Relaxed point defects in YZrN2 (R-3m)

Each is one defect in a periodic cell, named by the atoms that it adds and removes. Nearby atoms may have rearranged, and its site needn't be the most stable one. Unless it was free, the lattice is the bulk crystal's, which may come from another functional.

One interstitial F atom (FN32Y16Zr16), relaxed in r2SCAN with the lattice free:
65
Lattice="-6.6815 -3.8576 -5.5141 0 -7.7151 5.5141 -6.6815 3.8576 5.5141" pbc="T T T"
N -6.711 -5.768 -4.033
N -8.349 -2.932 -4.033
N -4.992 -2.885 -4.046
Zr -4.998 -4.796 -2.754
Zr -6.651 -1.934 -2.754
N -6.474 -3.74 -1.57
F -8.349 -4.823 -0.721
Y -6.615 -5.823 0.035
Y -4.99 -2.883 -0.004
Y -8.349 -2.821 0.035
N -10.033 -7.709 1.471
N -6.665 -7.709 1.471
N -3.336 -7.717 1.475
N -11.691 -4.838 1.471
N -5.007 -4.838 1.471
N -1.667 -4.841 1.468
N -10.007 -1.921 1.471
N -6.691 -1.921 1.471
N -3.305 -1.91 1.482
N -8.349 0.966 1.475
N -5.024 0.973 1.468
N -8.349 -4.823 1.672
Zr -1.667 -0.965 2.682
Zr -5.004 -6.754 2.762
Zr -8.349 -6.737 2.763
Zr -10.007 -3.865 2.763
Zr -6.691 -3.865 2.763
Zr -3.32 -3.88 2.76
Zr -0.015 -3.88 2.76
Zr -8.349 -0.96 2.762
Zr -5.018 -0.939 2.76
Zr -3.365 1.924 2.76
N -1.667 -3.13 3.944
N -3.542 0.117 3.944
N -8.349 -8.687 4.038
N -5 -8.673 4.021
N -10.023 -5.789 4.039
N -6.675 -5.789 4.039
N -3.34 -5.797 4.021
N -11.696 -2.89 4.038
N -8.349 -2.89 4.039
N -5.002 -2.89 4.038
N -10.009 0.003 4.021
N -6.689 0.003 4.021
Y -10.022 -7.703 5.508
Y -6.676 -7.703 5.508
Y -3.343 -7.712 5.494
Y -11.68 -4.831 5.508
Y -8.349 -4.823 5.51
Y -5.017 -4.831 5.508
Y -1.667 -4.843 5.51
Y -3.401 -1.966 5.549
Y -10.007 -1.933 5.508
Y -6.69 -1.933 5.508
Y -8.349 0.957 5.494
Y -5.026 0.974 5.51
N -6.68 -3.859 6.989
Zr -10.008 -5.78 8.261
Zr -6.69 -5.78 8.261
Zr -8.349 -2.907 8.261
Zr -5.012 -2.896 8.276
N -8.349 -4.823 9.543
N -5.016 -4.815 9.535
N -6.676 -1.94 9.535
Y -6.673 -3.855 11.008
